Relaxed structures: P3221 SiO2(10-10) on R-3m GeSb2Te4(0001)

4 cells of SiO2(10-10) on 7 of GeSb2Te4(0001), with [2-423] along [41-50]; the film is strained by +4.7% and +0.1% in the plane and −1.2% along its normal. The learned potential PET-MAD placed the film on the substrate, for up to three pairs of terminations. DFT then relaxed up to 6 Å on each side of the interface, with the rest of the substrate held and the rest of the film rigid, and the same atoms of each slab alone.

The interface (14 Ge, 120 O, 28 Sb, 60 Si and 56 Te atoms), relaxed in r2SCAN+rVV10:
278
Lattice="-2.1299 11.0674 0 -8.5197 -7.3783 0 0 0 60.48" pbc="T T F"
Te -8.518 -4.918 6.811
Te -6.388 -1.229 6.811
Te -2.128 -1.229 6.811
Te -8.518 2.46 6.811
Te -4.258 2.46 6.811
Te -6.388 6.149 6.811
Te -2.128 6.149 6.811
Sb -8.514 -2.457 8.51
Sb -4.254 -2.457 8.51
Sb -6.384 1.232 8.51
Sb -2.124 1.232 8.51
Sb -8.514 4.921 8.51
Sb -4.254 4.921 8.51
Sb -2.124 8.61 8.51
Te -8.518 -7.376 10.52
Te -6.388 -3.687 10.52
Te -8.518 0.002 10.52
Te -4.258 0.002 10.52
Te -6.388 3.691 10.52
Te -2.129 3.692 10.52
Te -4.259 7.381 10.52
Ge -8.52 -4.919 12.176
Ge -6.39 -1.23 12.176
Ge -2.13 -1.23 12.176
Ge -8.52 2.459 12.176
Ge -4.26 2.459 12.176
Ge -6.39 6.148 12.176
Ge -2.13 6.149 12.176
Te -8.52 -2.459 13.865
Te -4.26 -2.459 13.865
Te -6.39 1.23 13.865
Te -2.13 1.23 13.865
Te -8.52 4.919 13.865
Te -4.26 4.919 13.865
Te -2.13 8.608 13.865
Sb -6.39 -3.689 15.874
Sb -8.52 0 15.874
Sb -4.26 0 15.874
Sb 0 0 15.874
Sb -6.39 3.689 15.874
Sb -2.13 3.689 15.874
Sb -4.26 7.378 15.874
Te -8.52 -4.919 17.574
Te -6.39 -1.23 17.574
Te -2.13 -1.23 17.574
Te -8.52 2.459 17.574
Te -4.26 2.459 17.574
Te -6.39 6.148 17.574
Te -2.13 6.149 17.574
Te -8.52 -2.459 20.529
Te -4.26 -2.459 20.529
Te -6.39 1.23 20.529
Te -2.13 1.23 20.529
Te -8.52 4.919 20.529
Te -4.26 4.919 20.529
Te -2.13 8.608 20.529
Sb -6.39 -3.689 22.229
Sb -8.52 0 22.229
Sb -4.26 0 22.229
Sb 0 0 22.229
Sb -6.39 3.689 22.229
Sb -2.13 3.689 22.229
Sb -4.26 7.378 22.229
Te -8.52 -4.919 24.238
Te -6.39 -1.23 24.238
Te -2.13 -1.23 24.238
Te -8.52 2.459 24.238
Te -4.26 2.459 24.238
Te -6.39 6.148 24.238
Te -2.13 6.149 24.238
Ge -8.52 -2.459 25.927
Ge -4.26 -2.459 25.927
Ge -6.39 1.23 25.927
Ge -2.13 1.23 25.927
Ge -8.52 4.919 25.927
Ge -4.26 4.919 25.927
Ge -2.13 8.608 25.927
Te -8.567 -0.035 27.489
Te -2.151 3.723 27.522
Te -8.498 -7.315 27.63
Te -6.485 -3.769 27.565
Te -6.374 3.617 27.586
Te -4.177 0.063 27.697
Te -4.229 7.423 27.706
Sb -8.486 -5.03 29.484
Sb -2.264 -1.357 29.486
Sb -6.453 -1.118 29.577
Sb -8.28 2.522 29.584
Sb -6.612 6.19 29.611
Sb -4.242 2.375 29.666
Te -4.324 -2.406 31.151
Te -6.315 1.223 31.32
Te -8.649 4.896 31.323
Sb -2.129 5.937 31.377
Te -2.292 1.245 31.58
Te -1.962 8.763 31.615
Te -7.868 -2.53 31.726
Te -5.067 4.904 31.763
O -7.714 -5.058 33.148
O -3.166 -1.434 33.188
O -6.795 2.418 33.235
O -2.14 5.922 33.347
O -3.129 3.556 33.939
O -6.268 7.236 33.941
O -2.111 10.961 33.91
Si -7.058 -1.623 34.034
O -7.466 -0.081 33.953
Si -10.291 2.043 34.121
Si -2.719 2.004 34.07
Si -5.816 5.724 34.129
Si -8.285 -5.91 34.341
Si -3.952 -2.223 34.295
Si -7.322 1.498 34.407
O -5.528 -1.766 34.453
Si -2.911 5.072 34.482
O -8.861 1.868 34.824
O -1.29 1.902 34.791
O -3.876 1.204 34.864
O -6.937 4.881 34.927
O -4.378 5.645 34.86
O -2.874 8.562 34.913
O -8.02 -2.502 34.986
O -7.372 -5.885 35.689
O -6.388 1.538 35.74
O -3.245 -2.154 35.773
O -2.032 5.132 35.82
Si -8.994 -2.212 36.246
Si -4.83 1.497 36.165
Si -7.965 5.173 36.169
Si -3.817 8.886 36.201
O -5.407 -4.452 36.77
O -1.179 -0.751 36.77
O -8.595 -0.747 36.785
O -4.345 2.927 36.762
O -8.82 -3.386 37.329
O -4.65 0.319 37.261
O -7.818 3.998 37.275
O -3.586 7.707 37.283
O -5.678 -2.064 37.906
O -8.878 1.626 37.918
O -1.419 1.627 37.908
O -4.607 5.312 37.909
Si -5.255 -3.607 38.14
Si -0.997 0.087 38.142
Si -4.191 3.769 38.139
Si -8.449 0.094 38.155
Si -5.443 -0.537 38.395
Si -8.638 3.153 38.395
Si -1.183 3.153 38.395
Si -4.378 6.842 38.395
O -6.911 0.097 38.634
O -10.106 3.786 38.634
O -2.651 3.786 38.634
O -5.846 7.475 38.634
O -6.221 -4.335 39.221
O -9.416 -0.645 39.221
O -1.961 -0.645 39.221
O -5.156 3.044 39.221
O -8.851 -4.171 39.767
O -4.591 -0.482 39.767
O -7.786 3.207 39.767
O -3.526 6.896 39.767
Si -7.343 -4.074 40.353
Si -3.084 -0.384 40.353
Si -6.279 3.305 40.353
Si -2.019 6.994 40.353
O -7.037 -2.594 40.938
O -2.778 1.095 40.938
O -5.972 4.785 40.938
O -1.713 8.474 40.938
O -7.244 -5.22 41.488
O -2.984 -1.53 41.488
O -6.179 2.159 41.488
O -1.919 5.848 41.488
O -7.278 -0.218 42.07
O -10.473 3.471 42.07
O -3.018 3.471 42.07
O -6.213 7.16 42.07
Si -6.857 -1.76 42.31
Si -10.052 1.929 42.31
Si -2.598 1.929 42.31
Si -5.793 5.618 42.31
Si -8.106 -6.07 42.566
Si -3.846 -2.381 42.566
Si -7.041 1.308 42.566
Si -2.781 4.997 42.566
O -5.313 -1.747 42.805
O -8.508 1.942 42.805
O -1.054 1.942 42.805
O -4.248 5.631 42.805
O -7.819 -2.49 43.392
O -3.559 1.199 43.392
O -6.754 4.888 43.392
O -2.494 8.577 43.392
O -7.254 -6.016 43.938
O -2.994 -2.327 43.938
O -6.189 1.362 43.938
O -1.929 5.051 43.938
Si -8.941 -2.229 44.524
Si -4.681 1.46 44.524
Si -7.876 5.149 44.524
Si -3.616 8.838 44.524
O -5.44 -4.438 45.109
O -8.635 -0.749 45.109
O -1.18 -0.749 45.109
O -4.375 2.94 45.109
O -8.841 -3.375 45.658
O -4.582 0.314 45.658
O -7.776 4.003 45.658
O -3.517 7.692 45.658
O -5.68 -2.063 46.241
O -8.875 1.627 46.241
O -1.42 1.627 46.241
O -4.615 5.316 46.241
Si -5.26 -3.605 46.481
Si -8.455 0.084 46.481
Si -1 0.084 46.481
Si -4.195 3.774 46.481
Si -5.443 -0.537 46.737
Si -8.638 3.153 46.737
Si -1.183 3.153 46.737
Si -4.378 6.842 46.737
O -6.911 0.097 46.976
O -10.106 3.786 46.976
O -2.651 3.786 46.976
O -5.846 7.475 46.976
O -6.221 -4.335 47.563
O -9.416 -0.645 47.563
O -1.961 -0.645 47.563
O -5.156 3.044 47.563
O -8.848 -4.178 48.108
O -4.588 -0.489 48.108
O -7.783 3.2 48.108
O -3.523 6.889 48.108
Si -7.343 -4.062 48.692
Si -3.083 -0.372 48.692
Si -6.278 3.317 48.692
Si -2.018 7.006 48.692
O -7.057 -2.588 49.288
O -2.797 1.101 49.288
O -5.992 4.791 49.288
O -1.733 8.48 49.288
O -7.22 -5.169 49.861
O -2.961 -1.48 49.861
O -6.155 2.209 49.861
O -1.896 5.898 49.861
O -7.205 -0.188 50.298
O -10.4 3.501 50.298
O -2.945 3.501 50.298
O -6.14 7.19 50.298
Si -6.83 -1.721 50.628
Si -10.025 1.968 50.628
Si -2.57 1.968 50.628
Si -5.765 5.657 50.628
Si -8.087 -6.078 50.89
Si -3.827 -2.389 50.89
Si -7.022 1.3 50.89
Si -2.762 4.99 50.89
O -5.3 -1.783 51.13
O -8.494 1.906 51.13
O -1.04 1.906 51.13
O -4.234 5.595 51.13
O -7.854 -2.294 51.756
O -3.594 1.395 51.756
O -6.789 5.084 51.756
O -2.529 8.773 51.756
O -7.218 -6.101 52.26
O -2.959 -2.412 52.26
O -6.154 1.278 52.26
O -1.894 4.967 52.26
Si -9.032 -1.703 52.686
Si -4.772 1.986 52.686
Si -7.967 5.675 52.686
Si -3.707 9.364 52.686
O -5.702 -4.288 53.706
O -8.897 -0.599 53.706
O -1.442 -0.599 53.706
O -4.637 3.09 53.706

The strained slab of P3221 SiO2(10-10) alone (120 O and 60 Si atoms), relaxed in r2SCAN+rVV10:
180
Lattice="-2.1299 11.0674 0 -8.5197 -7.3783 0 0 0 34.56" pbc="T T F"
O -6.286 2.329 7.047
O -2.026 6.019 7.047
O -7.414 -4.981 7.068
O -3.154 -1.291 7.068
O -6.735 -0.408 7.499
O -9.904 3.314 7.499
O -2.475 3.281 7.499
O -5.644 7.003 7.499
Si -7.923 -6.119 7.949
Si -3.663 -2.43 7.949
Si -6.845 1.227 7.942
Si -2.584 4.917 7.942
Si -6.675 -1.817 8.157
Si -9.852 1.909 8.167
Si -2.415 1.872 8.157
Si -5.592 5.598 8.168
O -5.304 -2.519 8.318
O -8.49 1.189 8.306
O -1.044 1.17 8.318
O -4.229 4.878 8.307
O -7.865 -2.471 8.943
O -3.605 1.218 8.943
O -6.791 4.931 8.932
O -2.531 8.62 8.932
O -7.28 -6.165 9.489
O -3.02 -2.476 9.488
O -6.22 1.197 9.49
O -1.961 4.886 9.49
Si -9.016 -2.261 10.089
Si -4.756 1.428 10.089
Si -7.944 5.122 10.086
Si -3.684 8.811 10.086
O -5.485 -4.479 10.686
O -8.688 -0.792 10.684
O -1.226 -0.79 10.686
O -4.428 2.897 10.684
O -8.838 -3.406 11.224
O -4.578 0.283 11.224
O -7.774 3.971 11.217
O -3.514 7.66 11.216
O -5.684 -2.083 11.791
O -8.879 1.606 11.79
O -1.424 1.606 11.791
O -4.619 5.295 11.789
Si -5.273 -3.63 12.041
Si -8.468 0.058 12.039
Si -1.013 0.06 12.041
Si -4.208 3.747 12.039
Si -5.454 -0.558 12.3
Si -8.649 3.131 12.3
Si -1.194 3.131 12.3
Si -4.389 6.82 12.3
O -6.921 0.076 12.539
O -10.116 3.765 12.539
O -2.662 3.765 12.539
O -5.856 7.454 12.539
O -6.232 -4.356 13.126
O -9.427 -0.667 13.126
O -1.972 -0.667 13.126
O -5.167 3.022 13.126
O -8.862 -4.193 13.672
O -4.602 -0.504 13.672
O -7.797 3.185 13.672
O -3.537 6.875 13.672
Si -7.354 -4.095 14.258
Si -3.094 -0.406 14.258
Si -6.289 3.283 14.258
Si -2.029 6.972 14.258
O -7.048 -2.615 14.843
O -2.788 1.074 14.843
O -5.983 4.763 14.843
O -1.723 8.452 14.843
O -7.255 -5.241 15.393
O -2.995 -1.552 15.393
O -6.19 2.137 15.393
O -1.93 5.826 15.393
O -7.288 -0.239 15.975
O -10.483 3.45 15.975
O -3.029 3.45 15.975
O -6.223 7.139 15.975
Si -6.868 -1.781 16.215
Si -10.063 1.908 16.215
Si -2.608 1.908 16.215
Si -5.803 5.597 16.215
Si -8.116 -6.092 16.471
Si -3.856 -2.402 16.471
Si -7.051 1.287 16.471
Si -2.792 4.976 16.471
O -5.324 -1.769 16.71
O -8.519 1.92 16.71
O -1.064 1.92 16.71
O -4.259 5.609 16.71
O -7.829 -2.511 17.297
O -3.569 1.178 17.297
O -6.764 4.867 17.297
O -2.504 8.556 17.297
O -7.264 -6.037 17.843
O -3.005 -2.348 17.843
O -6.199 1.341 17.843
O -1.94 5.03 17.843
Si -8.952 -2.25 18.429
Si -4.692 1.439 18.429
Si -7.887 5.128 18.429
Si -3.627 8.817 18.429
O -5.451 -4.46 19.014
O -8.646 -0.77 19.014
O -1.191 -0.77 19.014
O -4.386 2.919 19.014
O -8.852 -3.396 19.563
O -4.592 0.293 19.563
O -7.787 3.982 19.563
O -3.527 7.671 19.563
O -5.691 -2.084 20.146
O -8.886 1.605 20.146
O -1.431 1.605 20.146
O -4.626 5.294 20.146
Si -5.271 -3.626 20.386
Si -8.466 0.063 20.386
Si -1.011 0.063 20.386
Si -4.206 3.752 20.386
Si -5.454 -0.558 20.642
Si -8.649 3.131 20.642
Si -1.194 3.131 20.642
Si -4.389 6.82 20.642
O -6.921 0.076 20.881
O -10.116 3.765 20.881
O -2.662 3.765 20.881
O -5.856 7.454 20.881
O -6.232 -4.356 21.468
O -9.427 -0.667 21.468
O -1.972 -0.667 21.468
O -5.167 3.022 21.468
O -8.858 -4.2 22.013
O -4.598 -0.511 22.013
O -7.793 3.178 22.013
O -3.533 6.867 22.013
Si -7.354 -4.083 22.597
Si -3.094 -0.394 22.597
Si -6.289 3.295 22.597
Si -2.029 6.984 22.597
O -7.068 -2.609 23.193
O -2.808 1.08 23.193
O -6.003 4.769 23.193
O -1.743 8.458 23.193
O -7.231 -5.191 23.766
O -2.971 -1.502 23.766
O -6.166 2.188 23.766
O -1.906 5.877 23.766
O -7.215 -0.21 24.203
O -10.41 3.48 24.203
O -2.956 3.48 24.203
O -6.151 7.169 24.203
Si -6.841 -1.743 24.533
Si -10.036 1.947 24.533
Si -2.581 1.947 24.533
Si -5.776 5.636 24.533
Si -8.098 -6.099 24.795
Si -3.838 -2.41 24.795
Si -7.032 1.279 24.795
Si -2.773 4.968 24.795
O -5.31 -1.804 25.035
O -8.505 1.885 25.035
O -1.05 1.885 25.035
O -4.245 5.574 25.035
O -7.864 -2.315 25.661
O -3.605 1.374 25.661
O -6.799 5.063 25.661
O -2.54 8.752 25.661
O -7.229 -6.122 26.165
O -2.969 -2.433 26.165
O -6.164 1.256 26.165
O -1.904 4.945 26.165
Si -9.043 -1.724 26.591
Si -4.783 1.965 26.591
Si -7.978 5.654 26.591
Si -3.718 9.343 26.591
O -5.713 -4.31 27.611
O -8.907 -0.621 27.611
O -1.453 -0.621 27.611
O -4.647 3.069 27.611

The interface (14 Ge, 120 O, 28 Sb, 60 Si and 56 Te atoms), relaxed in r2SCAN+rVV10:
278
Lattice="-2.1299 11.0674 0 -8.5197 -7.3783 0 0 0 60.48" pbc="T T F"
Te -8.518 -4.918 7.049
Te -6.388 -1.229 7.049
Te -2.128 -1.229 7.049
Te -8.518 2.46 7.049
Te -4.258 2.46 7.049
Te -6.388 6.149 7.049
Te -2.128 6.149 7.049
Sb -8.514 -2.457 8.748
Sb -4.254 -2.457 8.748
Sb -6.384 1.232 8.748
Sb -2.124 1.232 8.748
Sb -8.514 4.921 8.748
Sb -4.254 4.921 8.748
Sb -2.124 8.61 8.748
Te -8.518 -7.376 10.758
Te -6.388 -3.687 10.758
Te -8.518 0.002 10.758
Te -4.258 0.002 10.758
Te -6.388 3.691 10.758
Te -2.129 3.692 10.758
Te -4.259 7.381 10.758
Ge -8.52 -4.919 12.415
Ge -6.39 -1.23 12.415
Ge -2.13 -1.23 12.415
Ge -8.52 2.459 12.415
Ge -4.26 2.459 12.415
Ge -6.39 6.148 12.415
Ge -2.13 6.149 12.415
Te -8.52 -2.459 14.104
Te -4.26 -2.459 14.104
Te -6.39 1.23 14.104
Te -2.13 1.23 14.104
Te -8.52 4.919 14.104
Te -4.26 4.919 14.104
Te -2.13 8.608 14.104
Sb -6.39 -3.689 16.112
Sb -8.52 0 16.112
Sb -4.26 0 16.112
Sb 0 0 16.112
Sb -6.39 3.689 16.112
Sb -2.13 3.689 16.112
Sb -4.26 7.378 16.112
Te -8.52 -4.919 17.812
Te -6.39 -1.23 17.812
Te -2.13 -1.23 17.812
Te -8.52 2.459 17.812
Te -4.26 2.459 17.812
Te -6.39 6.148 17.812
Te -2.13 6.149 17.812
Te -8.52 -2.459 20.768
Te -4.26 -2.459 20.768
Te -6.39 1.23 20.768
Te -2.13 1.23 20.768
Te -8.52 4.919 20.768
Te -4.26 4.919 20.768
Te -2.13 8.608 20.768
Sb -6.39 -3.689 22.468
Sb -8.52 0 22.468
Sb -4.26 0 22.468
Sb 0 0 22.468
Sb -6.39 3.689 22.468
Sb -2.13 3.689 22.468
Sb -4.26 7.378 22.468
Te -8.52 -4.919 24.476
Te -6.39 -1.23 24.476
Te -2.13 -1.23 24.476
Te -8.52 2.459 24.476
Te -4.26 2.459 24.476
Te -6.39 6.148 24.476
Te -2.13 6.149 24.476
Ge -8.52 -2.459 26.165
Ge -4.26 -2.459 26.165
Ge -6.39 1.23 26.165
Ge -2.13 1.23 26.165
Ge -8.52 4.919 26.165
Ge -4.26 4.919 26.165
Ge -2.13 8.608 26.165
Te -6.394 -3.671 27.85
Te -8.617 0.047 27.781
Te -2.144 3.732 27.761
Te -4.253 7.367 27.826
Te -2.124 11.032 27.83
Te -4.277 0.087 27.939
Te -6.34 3.702 27.884
Sb -4.403 2.395 29.695
Sb -8.428 -5.194 29.814
Sb -6.468 -1.489 29.776
Sb -8.501 2.427 29.936
Sb -2.059 -1.358 29.97
Sb -2.167 6.231 29.968
Sb -6.38 6.22 30.059
Te -8.535 -2.675 31.502
Te -2.006 1.072 31.547
Te -4.406 -2.357 31.601
Te -6.35 1.226 31.599
Te -8.509 4.903 31.617
Te -2.033 8.645 31.638
Te -4.271 5.232 31.87
O -4.765 8.453 33.039
O -8.469 0.027 33.175
O -6.835 4.173 33.284
Si -8.079 -1.354 33.76
Si -6.303 2.797 33.78
Si -4.508 7.084 33.762
Si -1.141 1.337 34.065
O -1.535 2.823 34.051
O -6.526 -1.616 34.194
O -8.096 -6.467 34.274
O -4.751 2.776 34.268
O -3.046 7.087 34.447
O -5.676 6.512 34.714
O -9.036 -2.157 34.759
O -2.056 0.214 34.796
O -7.218 1.93 34.791
O -6.134 -4.958 35.333
O -4.578 -0.266 35.415
O -9.815 1.464 35.447
Si -7.242 -6.099 35.619
Si -5.708 -1.408 35.589
O -3.034 4.455 35.56
Si -4.056 3.217 35.68
Si -6.846 6.729 35.821
Si -2.419 7.736 35.798
Si -8.397 2.105 35.892
O -4.955 -2.758 36.045
Si -3.184 0.356 35.956
Si -1.567 5.009 35.969
O -8.61 3.673 36.181
O -3.376 1.911 36.343
O -5.288 3.699 36.63
O -1.764 6.501 36.602
O -3.662 8.377 36.611
O -8.36 -5.633 36.697
O -6.822 -0.967 36.676
O -0.93 4.113 37.138
O -6.347 6.056 37.205
O -2.654 -0.394 37.281
O -7.888 1.414 37.252
Si -8.694 -4.51 37.809
Si -7.108 0.128 37.828
Si -5.545 4.775 37.806
Si -3.947 9.405 37.824
O -7.267 -4.025 38.401
O -5.664 0.577 38.399
O -4.103 5.212 38.406
O -2.494 9.831 38.4
O -2.736 -2.366 38.949
O -8.061 -0.522 38.949
O -1.139 2.245 38.949
O -6.464 4.09 38.949
O -5.344 -2.603 39.532
O -3.747 2.008 39.532
O -9.072 3.853 39.532
O -2.149 6.62 39.532
Si -6.469 -3.738 39.772
Si -4.872 0.873 39.772
Si -10.197 2.718 39.772
Si -3.275 5.485 39.772
Si -3.904 -2.046 40.028
Si -9.229 -0.201 40.028
Si -2.307 2.566 40.028
Si -7.631 4.41 40.028
O -4.089 -0.458 40.267
O -9.414 1.387 40.267
O -2.492 4.154 40.267
O -7.816 5.998 40.267
O -7.582 -3.271 40.854
O -0.66 -0.504 40.854
O -5.985 1.341 40.854
O -4.387 5.952 40.854
O -3.431 -2.756 41.399
O -8.756 -0.912 41.399
O -1.834 1.855 41.399
O -7.159 3.7 41.399
Si -7.917 -2.168 41.986
Si -0.995 0.598 41.986
Si -6.32 2.443 41.986
Si -4.723 7.054 41.986
O -8.08 -6.305 42.571
O -6.483 -1.694 42.571
O -4.885 2.918 42.571
O -3.288 7.529 42.571
O -8.86 -2.828 43.12
O -1.938 -0.061 43.12
O -7.263 1.784 43.12
O -5.665 6.395 43.12
O -6.143 -4.909 43.703
O -4.545 -0.298 43.703
O -9.87 1.547 43.703
O -2.948 4.314 43.703
Si -7.268 -6.044 43.943
Si -5.671 -1.433 43.943
Si -4.073 3.179 43.943
Si -2.476 7.79 43.943
Si -3.105 0.26 44.199
Si -8.43 2.105 44.199
Si -1.508 4.872 44.199
Si -6.833 6.716 44.199
O -4.888 -2.763 44.438
O -3.29 1.848 44.438
O -8.615 3.693 44.438
O -1.693 6.459 44.438
O -8.381 -5.577 45.025
O -6.783 -0.965 45.025
O -5.186 3.646 45.025
O -3.589 8.258 45.025
O -2.632 -0.45 45.57
O -7.957 1.394 45.57
O -1.035 4.161 45.57
O -6.36 6.005 45.57
Si -8.716 -4.474 46.157
Si -7.119 0.137 46.157
Si -5.521 4.749 46.157
Si -3.924 9.36 46.157
O -7.281 -3.999 46.742
O -5.684 0.612 46.742
O -4.087 5.224 46.742
O -2.489 9.835 46.742
O -2.736 -2.366 47.291
O -8.061 -0.522 47.291
O -1.139 2.245 47.291
O -6.464 4.09 47.291
O -5.344 -2.603 47.873
O -3.747 2.008 47.873
O -9.072 3.853 47.873
O -2.149 6.62 47.873
Si -6.469 -3.738 48.114
Si -4.872 0.873 48.114
Si -10.197 2.718 48.114
Si -3.275 5.485 48.114
Si -3.901 -2.046 48.367
Si -9.226 -0.202 48.367
Si -2.304 2.565 48.367
Si -7.628 4.41 48.367
O -4.095 -0.459 48.624
O -9.419 1.386 48.624
O -2.497 4.153 48.624
O -7.822 5.997 48.624
O -7.587 -3.278 49.201
O -0.664 -0.511 49.201
O -5.989 1.333 49.201
O -4.392 5.945 49.201
O -3.391 -2.752 49.728
O -8.716 -0.907 49.728
O -1.794 1.86 49.728
O -7.119 3.704 49.728
Si -7.875 -2.151 50.329
Si -0.953 0.616 50.329
Si -6.278 2.461 50.329
Si -4.681 7.072 50.329
O -8.053 -6.418 50.973
O -6.456 -1.806 50.973
O -4.858 2.805 50.973
O -3.261 7.417 50.973
O -8.888 -2.775 51.462
O -1.966 -0.008 51.462
O -7.29 1.836 51.462
O -5.693 6.448 51.462
O -4.321 -0.983 52.111
O -9.646 0.862 52.111
O -2.723 3.629 52.111
O -8.048 5.473 52.111
Si -3.314 0.189 52.241
Si -8.639 2.033 52.241
Si -1.717 4.8 52.241
Si -7.042 6.645 52.241
Si -7.459 -6.153 52.508
Si -5.862 -1.541 52.508
Si -4.264 3.07 52.508
Si -2.667 7.682 52.508
O -5.349 -3.106 52.952
O -3.752 1.506 52.952
O -9.076 3.35 52.952
O -2.154 6.117 52.952
O -8.342 -5.329 53.439
O -6.745 -0.718 53.439
O -5.147 3.894 53.439
O -3.55 8.505 53.439

The strained slab of P3221 SiO2(10-10) alone (120 O and 60 Si atoms), relaxed in r2SCAN+rVV10:
180
Lattice="-2.1299 11.0674 0 -8.5197 -7.3783 0 0 0 34.56" pbc="T T F"
O -8.659 -0.613 7.24
O -3.356 -2.395 7.33
O -1.831 2.518 7.8
O -7.162 4.345 7.772
Si -8.064 -1.597 8.218
Si -4.875 7.645 8.252
Si -1.177 1.304 8.421
Si -6.501 3.143 8.409
O -8.122 -6.331 8.626
O -6.511 -1.735 8.623
O -4.926 2.897 8.624
O -3.316 7.487 8.626
O -8.907 -2.583 9.174
O -2.005 0.139 9.17
O -7.325 1.978 9.166
O -5.709 6.625 9.179
O -6.192 -4.85 9.797
O -4.595 -0.265 9.77
O -9.912 1.574 9.765
O -2.999 4.379 9.8
Si -7.292 -6.002 9.985
Si -5.718 -1.397 9.992
Si -4.098 3.226 9.984
Si -2.522 7.827 9.995
Si -3.191 0.334 10.274
Si -8.509 2.174 10.271
Si -1.572 4.957 10.269
Si -6.898 6.798 10.27
O -4.971 -2.697 10.587
O -3.383 1.907 10.582
O -8.704 3.748 10.579
O -1.778 6.527 10.595
O -8.458 -5.5 11.019
O -6.864 -0.877 11.025
O -5.266 3.727 11.016
O -3.67 8.352 11.022
O -2.671 -0.381 11.624
O -7.992 1.461 11.622
O -1.056 4.222 11.611
O -6.385 6.069 11.617
Si -8.757 -4.422 12.19
Si -7.163 0.196 12.194
Si -5.563 4.802 12.19
Si -3.97 9.422 12.195
O -7.318 -3.967 12.78
O -5.722 0.653 12.78
O -4.123 5.256 12.78
O -2.528 9.877 12.78
O -2.774 -2.316 13.329
O -8.099 -0.471 13.329
O -1.177 2.296 13.329
O -6.502 4.14 13.329
O -5.382 -2.553 13.911
O -3.784 2.059 13.911
O -9.109 3.903 13.911
O -2.187 6.67 13.911
Si -6.507 -3.688 14.151
Si -4.91 0.924 14.151
Si -10.235 2.768 14.151
Si -3.312 5.535 14.151
Si -3.942 -1.995 14.407
Si -9.267 -0.151 14.407
Si -2.344 2.616 14.407
Si -7.669 4.461 14.407
O -4.127 -0.407 14.646
O -9.452 1.437 14.646
O -2.529 4.204 14.646
O -7.854 6.049 14.646
O -7.62 -3.221 15.233
O -0.698 -0.454 15.233
O -6.023 1.391 15.233
O -4.425 6.002 15.233
O -3.469 -2.706 15.779
O -8.794 -0.861 15.779
O -1.872 1.906 15.779
O -7.196 3.75 15.779
Si -7.955 -2.118 16.365
Si -1.033 0.649 16.365
Si -6.358 2.493 16.365
Si -4.76 7.105 16.365
O -8.118 -6.255 16.95
O -6.52 -1.643 16.95
O -4.923 2.968 16.95
O -3.326 7.58 16.95
O -8.898 -2.777 17.499
O -1.976 -0.01 17.499
O -7.3 1.834 17.499
O -5.703 6.446 17.499
O -6.181 -4.859 18.082
O -4.583 -0.247 18.082
O -9.908 1.597 18.082
O -2.986 4.364 18.082
Si -7.306 -5.994 18.322
Si -5.709 -1.382 18.322
Si -4.111 3.229 18.322
Si -2.514 7.841 18.322
Si -3.143 0.311 18.578
Si -8.468 2.155 18.578
Si -1.546 4.922 18.578
Si -6.87 6.767 18.578
O -4.926 -2.713 18.817
O -3.328 1.898 18.817
O -8.653 3.743 18.817
O -1.731 6.51 18.817
O -8.419 -5.526 19.404
O -6.821 -0.915 19.404
O -5.224 3.697 19.404
O -3.626 8.308 19.404
O -2.67 -0.4 19.95
O -7.995 1.444 19.95
O -1.073 4.211 19.95
O -6.398 6.056 19.95
Si -8.754 -4.424 20.536
Si -7.156 0.188 20.536
Si -5.559 4.799 20.536
Si -3.962 9.41 20.536
O -7.319 -3.949 21.121
O -5.722 0.663 21.121
O -4.124 5.274 21.121
O -2.527 9.885 21.121
O -2.774 -2.316 21.67
O -8.099 -0.471 21.67
O -1.177 2.296 21.67
O -6.502 4.14 21.67
O -5.382 -2.553 22.253
O -3.784 2.059 22.253
O -9.109 3.903 22.253
O -2.187 6.67 22.253
Si -6.507 -3.688 22.493
Si -4.91 0.924 22.493
Si -10.235 2.768 22.493
Si -3.312 5.535 22.493
Si -3.939 -1.996 22.747
Si -9.264 -0.151 22.747
Si -2.341 2.615 22.747
Si -7.666 4.46 22.747
O -4.132 -0.408 23.003
O -9.457 1.436 23.003
O -2.535 4.203 23.003
O -7.86 6.048 23.003
O -7.624 -3.228 23.581
O -0.702 -0.461 23.581
O -6.027 1.384 23.581
O -4.43 5.995 23.581
O -3.429 -2.702 24.107
O -8.754 -0.857 24.107
O -1.831 1.91 24.107
O -7.156 3.755 24.107
Si -7.913 -2.101 24.708
Si -0.991 0.666 24.708
Si -6.316 2.511 24.708
Si -4.718 7.122 24.708
O -8.091 -6.367 25.353
O -6.494 -1.756 25.353
O -4.896 2.856 25.353
O -3.299 7.467 25.353
O -8.926 -2.725 25.842
O -2.003 0.042 25.842
O -7.328 1.887 25.842
O -5.731 6.498 25.842
O -4.359 -0.932 26.49
O -9.683 0.912 26.49
O -2.761 3.679 26.49
O -8.086 5.524 26.49
Si -3.352 0.239 26.621
Si -8.677 2.084 26.621
Si -1.754 4.851 26.621
Si -7.079 6.695 26.621
Si -7.497 -6.102 26.887
Si -5.9 -1.491 26.887
Si -4.302 3.12 26.887
Si -2.705 7.732 26.887
O -5.387 -3.055 27.331
O -3.789 1.556 27.331
O -9.114 3.401 27.331
O -2.192 6.168 27.331
O -8.38 -5.279 27.818
O -6.782 -0.667 27.818
O -5.185 3.944 27.818
O -3.587 8.556 27.818
